Relaxed point defects in HgAlCuZnTe4 (I-4)

Each is one defect in a periodic cell, named by the atoms that it adds and removes. Nearby atoms may have rearranged, and its site needn't be the most stable one. Unless it was free, the lattice is the bulk crystal's, which may come from another functional.

One interstitial H atom (Al6Cu6HHg6Te24Zn6, charge +1), loosely relaxed in r2SCAN+rVV10:
49
Lattice="9.256 3.0853 6.0967 3.0853 9.256 -6.0967 -3.0853 9.256 6.0967" pbc="T T T"
Cu 2.784 12.592 -2.762
Te 1.66 4.584 -1.646
Te 4.508 7.758 -1.608
Te 1.621 10.692 -1.594
Te 7.865 10.765 -1.615
Te 4.54 13.967 -1.58
Hg 0.029 6.209 -0.034
Al 3.105 9.252 0.029
Hg 6.18 12.308 0.017
Al 3.068 15.442 0.031
Te 1.779 1.404 1.386
Te 4.566 4.521 1.634
Te 1.595 7.831 1.632
Te 7.762 7.817 1.631
Te 4.588 10.674 1.639
Te 1.597 13.991 1.629
Te 7.76 13.992 1.631
Te 4.6 16.846 1.626
Te 10.717 10.651 1.667
H 0.91 2.576 2.384
Zn 3.082 6.189 3.038
Cu 6.172 9.238 3.049
Cu 0.005 9.264 3.036
Zn 9.215 12.331 3.047
Zn 3.115 12.354 3.034
Cu 0.021 15.425 3.046
Cu 6.182 15.422 3.052
Zn 3.18 18.436 3.165
Te 7.568 4.726 4.432
Te 1.46 10.849 4.436
Te -1.413 7.663 4.455
Te 4.74 7.654 4.465
Te 7.577 10.844 4.47
Te 4.756 13.834 4.466
Te 7.597 17.031 4.465
Hg 9.033 21.443 5.938
Al 0.091 12.403 6.016
Al 6.141 6.162 6.104
Hg 3.1 9.26 6.087
Al 6.17 12.342 6.099
Hg 3.102 15.415 6.091
Hg 9.231 15.447 6.102
Al 6.167 18.488 6.109
Te 7.628 7.649 7.67
Te 4.676 10.923 7.719
Te 7.666 13.761 7.718
Zn 6.155 9.277 9.146
Cu 3.088 12.352 9.121
Zn 6.194 15.427 9.118

One interstitial H atom (Al6Cu6HHg6Te24Zn6, charge -1), loosely relaxed in r2SCAN+rVV10:
49
Lattice="9.256 3.0853 6.0967 3.0853 9.256 -6.0967 -3.0853 9.256 6.0967" pbc="T T T"
Cu 3.113 12.315 -3.1
Cu 3.145 6.27 -3.015
Zn 6.269 9.335 -2.985
Te 1.711 10.673 -1.687
Te 1.719 4.652 -1.599
Te 4.581 7.811 -1.599
Te 4.494 13.879 -1.599
Te 8.034 10.571 -1.505
Hg 6.247 12.174 -0.132
Al 3.043 3.053 0.007
Al 3.071 9.208 0.017
Al 3.037 15.39 -0.006
Te 1.594 1.582 1.602
Te 1.561 7.781 1.621
Te 4.505 10.708 1.605
Te 7.709 13.929 1.581
Te 1.507 13.987 1.594
Te 4.509 16.825 1.623
Te 4.533 4.409 1.692
Te 7.486 7.804 1.653
Te 10.768 10.725 1.661
Zn 9.216 12.331 3.029
Zn 3.01 12.353 3.015
Cu 6.116 15.364 2.974
Zn 3.047 6.13 3.067
Cu -0.023 9.215 3.058
Cu 6.011 9.289 3.105
Cu 6.191 3.07 3.189
Te 7.596 16.951 4.336
Te 7.668 4.815 4.351
Te -1.479 7.637 4.474
Te 4.67 7.622 4.521
Te 1.392 10.84 4.467
Te 7.551 10.835 4.461
Te 4.697 13.807 4.453
Hg 9.278 15.352 5.93
Hg 9.097 3.146 5.998
Al 6.162 6.058 6.054
Hg 3.032 9.239 6.132
Hg 9.177 9.204 6.086
Al 6.126 12.318 6.085
Hg 2.961 15.291 6.095
Al 6.419 18.103 6.411
H 7.373 17.037 7.359
Te 7.624 7.526 7.701
Te 4.645 10.913 7.733
Te 7.686 13.718 7.653
Zn 6.658 15.976 8.501
Zn 6.17 9.233 9.091

One interstitial H atom (Al16Cu16HHg16Te64Zn16, atomic moments summing to 0.7 μB), relaxed in r2SCAN+rVV10:
129
Lattice="0 -12.3414 -12.1934 -12.3414 0 -12.1934 12.3414 0 -12.1934" pbc="T T T"
Te -1.258 -10.735 -32.235
Hg -3.027 -9.301 -30.57
Al -6.161 -12.309 -30.45
Al 0.01 -12.287 -30.512
Al -0.012 -6.179 -30.466
Te -4.676 -10.859 -28.854
Te 1.496 -10.899 -28.851
Te -1.51 -7.602 -28.855
Zn 0.003 -3.115 -27.458
Cu -3.11 -12.31 -27.433
Cu 3.087 -12.33 -27.432
Zn -6.234 -9.285 -27.37
Zn -0.007 -9.242 -27.435
Cu -3.098 -6.182 -27.426
Te -1.68 -10.714 -26.005
Te 4.509 -10.724 -26.012
Te -4.514 -7.788 -26.006
Te 1.673 -7.775 -26.009
Te -1.673 -4.57 -26.007
Te -8.002 -10.542 -25.888
Hg -6.297 -12.218 -24.504
Hg -0.009 -12.324 -24.422
Al 3.086 -9.253 -24.367
Al 9.249 -9.25 -24.37
Hg -0.009 -6.186 -24.416
Al -3.124 -3.127 -24.361
Al 3.088 -3.101 -24.357
Al -3.1 -9.249 -24.349
Te -10.717 -11.12 -22.806
Te -4.605 -10.689 -22.762
Te 1.583 -10.672 -22.754
Te 7.763 -10.68 -22.761
Te 4.586 -7.823 -22.759
Te 1.585 -4.527 -22.755
Te -7.775 -7.808 -22.678
Te -1.601 -7.816 -22.744
Te -4.622 -4.537 -22.748
Te -1.638 -1.713 -22.726
Zn -3.112 -12.331 -21.343
Zn 3.086 -12.323 -21.34
Zn 9.329 -12.262 -21.334
Cu -6.17 -9.265 -21.312
Cu -0.012 -9.251 -21.33
Cu 6.18 -9.25 -21.334
Zn -3.108 -6.172 -21.331
Zn 3.084 -6.181 -21.338
Zn -9.19 -6.078 -21.305
Cu -0.007 -3.116 -21.325
Cu 6.203 -3.128 -21.331
Zn 3.179 -0.192 -21.23
Te -7.587 -10.894 -19.908
Te -1.429 -10.864 -19.912
Te 4.755 -10.848 -19.908
Te 7.601 -7.65 -19.909
Te -10.854 -7.599 -19.899
Te -4.77 -7.644 -19.892
Te 1.409 -7.647 -19.904
Te -1.435 -4.703 -19.9
Te 4.761 -4.711 -19.91
Te -7.553 -4.594 -19.866
Te 1.414 -1.554 -19.851
Te -4.704 -1.403 -19.911
Al -0.007 -12.332 -18.267
Hg -9.236 -9.272 -18.312
Hg -3.09 -9.259 -18.317
Hg 3.081 -9.251 -18.31
Al -0.01 -6.175 -18.261
Al 6.172 -6.188 -18.263
Al -6.168 -6.138 -18.261
Hg 3.107 -3.152 -18.267
Hg -3.082 -3.063 -18.318
Al 6.174 -0.019 -18.257
Te -4.677 -10.92 -16.657
Te 1.486 -10.902 -16.653
Te -7.658 -7.592 -16.665
Te -1.517 -7.595 -16.653
Te -10.838 -4.752 -16.678
Te -4.677 -4.703 -16.652
Te 7.66 -4.746 -16.656
Te -1.509 -1.354 -16.695
Te 4.672 -7.602 -16.649
Te 1.465 -4.754 -16.622
Te -7.666 -1.352 -16.61
Te 4.671 -1.441 -16.646
Zn -0.011 -9.247 -15.253
Zn -0.012 -3.022 -15.274
Cu 3.106 -12.243 -15.165
Zn -6.161 -9.249 -15.25
Cu -9.253 -6.172 -15.242
Cu 3.086 -6.174 -15.229
Cu -3.091 -6.143 -15.241
Zn 6.164 -3.101 -15.236
Zn -6.167 -3.042 -15.234
Cu 9.253 -0.017 -15.243
Te -1.721 -4.465 -13.857
Te -10.637 -1.644 -13.864
Te -1.683 -10.728 -13.825
Te -4.492 -7.772 -13.826
Te 1.624 -7.755 -13.822
Te -7.837 -4.556 -13.828
Te 4.492 -4.565 -13.8
Te 1.669 -1.59 -13.813
Te 7.839 -1.623 -13.814
Te -4.543 -1.541 -13.793
Hg 12.184 -0.207 -12.366
Hg -0.031 -6.068 -12.321
Hg -6.176 -6.168 -12.235
Hg 6.134 -6.222 -12.218
Al 3.078 -3.073 -12.166
Al -3.117 -3.026 -12.171
Hg 6.176 0 -12.232
Al 2.738 -9.104 -11.855
H 1.464 -8.335 -10.675
Te -1.589 -7.773 -10.622
Te -4.559 -4.533 -10.576
Te 1.587 -4.516 -10.565
Te -7.692 -1.702 -10.59
Te -1.595 -1.631 -10.555
Te 4.581 -1.637 -10.56
Cu 0.44 -9.073 -9.592
Zn -3.072 -6.169 -9.135
Cu 0.003 -3.065 -9.149
Cu 6.213 -3.022 -9.131
Te -1.403 -4.687 -7.725
Te -4.756 -1.49 -7.714
Te 1.415 -1.46 -7.717
Hg -3.087 -3.103 -6.125
Hg 3.092 -3.014 -6.076
Te -1.494 -1.441 -4.468
